Relaxed surfaces of Zr3Cd4 (I4/mmm)

Miller indices refer to the conventional cell with roughly a = 3.2 Å, c = 30.7 Å. A slab's termination, or an adsorbate's site, needn't be the most stable one. Unless it was free, the lattice is the bulk crystal's, which may come from another functional.

A (107) slab (16 Cd and 12 Zr atoms), relaxed in RPBE:
28
Lattice="3.1929 0 0 -1.5965 19.1802 0 0 0 22.8863" pbc="T T F"
Cd 1.596 0.751 7.126
Cd 1.596 11.815 7.313
Cd 0 3.521 7.404
Cd 0 14.566 7.497
Zr 0 9.044 7.712
Zr 1.596 17.288 7.669
Zr 1.596 6.379 7.758
Cd 0 1.659 9.949
Zr 1.596 4.512 10.138
Cd 0 12.748 10.134
Cd 0 18.172 10.13
Cd 1.596 10.085 10.202
Zr 1.596 15.429 10.158
Zr 0 7.266 10.273
Zr 1.596 2.613 12.613
Zr 0 5.367 12.748
Zr 1.596 13.63 12.728
Cd 1.596 18.974 12.684
Cd 0 10.887 12.757
Cd 0 16.311 12.752
Cd 1.596 8.22 12.937
Zr 0 3.499 15.128
Zr 1.596 0.834 15.175
Zr 1.596 11.771 15.217
Cd 0 14.493 15.39
Cd 1.596 6.357 15.482
Cd 1.596 17.243 15.573
Cd 0 9.128 15.76

A (107) slab with F added as an adsorbate (32 Cd, 1 F and 24 Zr atoms), relaxed in RPBE with the first 28 atoms held:
57
Lattice="6.3858 0 0 -1.5965 19.1802 0 0 0 22.8863" pbc="T T F"
Cd 1.596 0.751 5.876
Cd 4.789 0.751 5.876
Cd 1.596 11.815 6.063
Cd 4.789 11.815 6.063
Cd 0 3.521 6.154
Cd 3.193 3.521 6.154
Cd 0 14.566 6.247
Cd 3.193 14.566 6.247
Zr 1.596 17.288 6.419
Zr 4.789 17.288 6.419
Zr 1.596 6.379 6.508
Zr 4.789 6.379 6.508
Zr 0 9.044 6.462
Zr 3.193 9.044 6.462
Cd 0 1.659 8.699
Cd 3.193 1.659 8.699
Zr 1.596 4.512 8.888
Zr 4.789 4.512 8.888
Cd 0 12.748 8.884
Cd 3.193 12.748 8.884
Zr 1.596 15.429 8.908
Zr 4.789 15.429 8.908
Cd 0 18.172 8.88
Cd 3.193 18.172 8.88
Zr 0 7.266 9.023
Zr 3.193 7.266 9.023
Cd 1.596 10.085 8.952
Cd 4.789 10.085 8.952
Zr 4.789 2.635 11.325
Zr 1.596 2.595 11.423
Cd -1.561 18.972 11.414
Cd 1.561 18.972 11.414
Zr -0.007 5.379 11.494
Zr 3.192 5.378 11.494
Cd 0 10.879 11.516
Cd 3.194 10.881 11.515
Zr 1.594 13.625 11.481
Zr 4.789 13.629 11.478
Cd 0 16.303 11.504
Cd 3.191 16.317 11.507
Cd 1.595 8.23 11.655
Cd 4.787 8.217 11.681
Zr 4.787 0.799 13.767
Zr -0.036 3.487 13.918
Zr 3.225 3.486 13.918
Zr 1.597 11.782 13.976
Zr 4.789 11.787 13.968
Zr 1.594 0.827 14.074
Cd -0.003 14.508 14.133
Cd 3.191 14.506 14.128
Cd 4.787 6.344 14.229
Cd 1.594 6.407 14.175
Cd 1.601 17.25 14.332
Cd 4.782 17.249 14.331
Cd -0.002 9.136 14.533
Cd 3.197 9.136 14.535
F 1.593 2.679 15.329

A (107) slab with F added as an adsorbate (32 Cd, 1 F and 24 Zr atoms), relaxed in RPBE with the first 28 atoms held:
57
Lattice="6.3858 0 0 -1.5965 19.1802 0 0 0 22.8863" pbc="T T F"
Cd 1.596 0.751 5.876
Cd 4.789 0.751 5.876
Cd 1.596 11.815 6.063
Cd 4.789 11.815 6.063
Cd 0 3.521 6.154
Cd 3.193 3.521 6.154
Cd 0 14.566 6.247
Cd 3.193 14.566 6.247
Zr 1.596 17.288 6.419
Zr 4.789 17.288 6.419
Zr 1.596 6.379 6.508
Zr 4.789 6.379 6.508
Zr 0 9.044 6.462
Zr 3.193 9.044 6.462
Cd 0 1.659 8.699
Cd 3.193 1.659 8.699
Zr 1.596 4.512 8.888
Zr 4.789 4.512 8.888
Cd 0 12.748 8.884
Cd 3.193 12.748 8.884
Zr 1.596 15.429 8.908
Zr 4.789 15.429 8.908
Cd 0 18.172 8.88
Cd 3.193 18.172 8.88
Zr 0 7.266 9.023
Zr 3.193 7.266 9.023
Cd 1.596 10.085 8.952
Cd 4.789 10.085 8.952
Zr 1.596 2.61 11.362
Zr 4.789 2.611 11.36
Cd 0 16.352 11.417
Cd 1.6 18.971 11.443
Cd 4.784 18.97 11.441
Zr -0.002 5.381 11.518
Zr 3.19 5.358 11.5
Zr 1.596 13.615 11.526
Zr 4.791 13.613 11.525
Cd 3.193 16.305 11.491
Cd 1.623 8.197 11.619
Cd 4.76 8.197 11.62
Cd -0.001 10.888 11.557
Cd 3.192 10.898 11.571
Zr 1.591 0.847 13.924
Zr 4.787 0.85 13.92
Zr -0.002 3.509 13.875
Zr 3.189 3.507 13.874
Cd -0.003 14.74 13.972
Zr 1.552 11.794 14.084
Zr 4.826 11.793 14.083
Cd 3.191 14.528 14.111
Cd 1.624 6.337 14.244
Cd 4.757 6.336 14.244
Cd -0.002 8.939 14.175
Cd 3.19 9.167 14.404
Cd 1.614 17.307 14.383
Cd 4.766 17.307 14.385
F -0.003 12.048 15.573

A (107) slab with F added as an adsorbate (32 Cd, 1 F and 24 Zr atoms), relaxed in RPBE with the first 28 atoms held:
57
Lattice="6.3858 0 0 -1.5965 19.1802 0 0 0 22.8863" pbc="T T F"
Cd 1.596 0.751 5.876
Cd 4.789 0.751 5.876
Cd 1.596 11.815 6.063
Cd 4.789 11.815 6.063
Cd 0 3.521 6.154
Cd 3.193 3.521 6.154
Cd 0 14.566 6.247
Cd 3.193 14.566 6.247
Zr 1.596 17.288 6.419
Zr 4.789 17.288 6.419
Zr 1.596 6.379 6.508
Zr 4.789 6.379 6.508
Zr 0 9.044 6.462
Zr 3.193 9.044 6.462
Cd 0 1.659 8.699
Cd 3.193 1.659 8.699
Zr 1.596 4.512 8.888
Zr 4.789 4.512 8.888
Cd 0 12.748 8.884
Cd 3.193 12.748 8.884
Zr 1.596 15.429 8.908
Zr 4.789 15.429 8.908
Cd 0 18.172 8.88
Cd 3.193 18.172 8.88
Zr 0 7.266 9.023
Zr 3.193 7.266 9.023
Cd 1.596 10.085 8.952
Cd 4.789 10.085 8.952
Zr 1.618 2.611 11.4
Zr 4.771 2.612 11.401
Cd 1.596 18.977 11.418
Cd 4.787 18.975 11.419
Zr -0.002 5.406 11.471
Zr 3.193 5.387 11.461
Cd -0.005 10.889 11.507
Cd 3.186 10.889 11.509
Zr 1.591 13.635 11.481
Zr 4.783 13.628 11.469
Cd -0.01 16.31 11.49
Cd 3.195 16.31 11.49
Cd 1.597 8.236 11.67
Cd 4.785 8.237 11.671
Zr 0.001 3.575 13.799
Zr 1.57 0.768 13.914
Zr 4.807 0.769 13.919
Zr 3.191 3.577 13.945
Zr 1.584 11.788 13.968
Zr 4.777 11.788 13.963
Cd -0.022 14.502 14.136
Cd 3.196 14.503 14.136
Cd 1.595 6.368 14.214
Cd 4.785 6.366 14.218
Cd 1.593 17.181 14.202
Cd 4.787 17.265 14.292
Cd -0.012 9.134 14.516
Cd 3.182 9.146 14.512
F 3.188 1.694 15.219

A (107) slab with F added as an adsorbate (32 Cd, 1 F and 24 Zr atoms), relaxed in RPBE with the first 28 atoms held:
57
Lattice="6.3858 0 0 -1.5965 19.1802 0 0 0 22.8863" pbc="T T F"
Cd 1.596 0.751 5.876
Cd 4.789 0.751 5.876
Cd 1.596 11.815 6.063
Cd 4.789 11.815 6.063
Cd 0 3.521 6.154
Cd 3.193 3.521 6.154
Cd 0 14.566 6.247
Cd 3.193 14.566 6.247
Zr 1.596 17.288 6.419
Zr 4.789 17.288 6.419
Zr 1.596 6.379 6.508
Zr 4.789 6.379 6.508
Zr 0 9.044 6.462
Zr 3.193 9.044 6.462
Cd 0 1.659 8.699
Cd 3.193 1.659 8.699
Zr 1.596 4.512 8.888
Zr 4.789 4.512 8.888
Cd 0 12.748 8.884
Cd 3.193 12.748 8.884
Zr 1.596 15.429 8.908
Zr 4.789 15.429 8.908
Cd 0 18.172 8.88
Cd 3.193 18.172 8.88
Zr 0 7.266 9.023
Zr 3.193 7.266 9.023
Cd 1.596 10.085 8.952
Cd 4.789 10.085 8.952
Zr 1.596 2.606 11.358
Zr 4.788 2.601 11.357
Cd 1.595 18.964 11.44
Cd 4.788 18.961 11.44
Zr -0.003 5.362 11.507
Zr 3.191 5.362 11.509
Zr 4.789 13.61 11.48
Cd 0.002 16.314 11.468
Cd 3.189 16.314 11.469
Cd 1.594 8.184 11.639
Cd 4.788 8.217 11.635
Cd 0.04 10.887 11.57
Cd 3.151 10.886 11.568
Zr 1.597 13.627 11.555
Zr 1.593 0.835 13.923
Zr 4.785 0.833 13.925
Zr -0.006 3.492 13.871
Zr 3.193 3.492 13.872
Zr 4.785 11.779 13.946
Cd -0.033 14.583 14.063
Cd 3.22 14.584 14.063
Cd 1.593 6.336 14.244
Cd 4.787 6.326 14.235
Cd -0.031 9.049 14.346
Cd 3.219 9.049 14.342
Cd 1.592 17.262 14.323
Zr 1.593 11.733 14.378
Cd 4.787 17.281 14.377
F 1.594 12.136 16.268
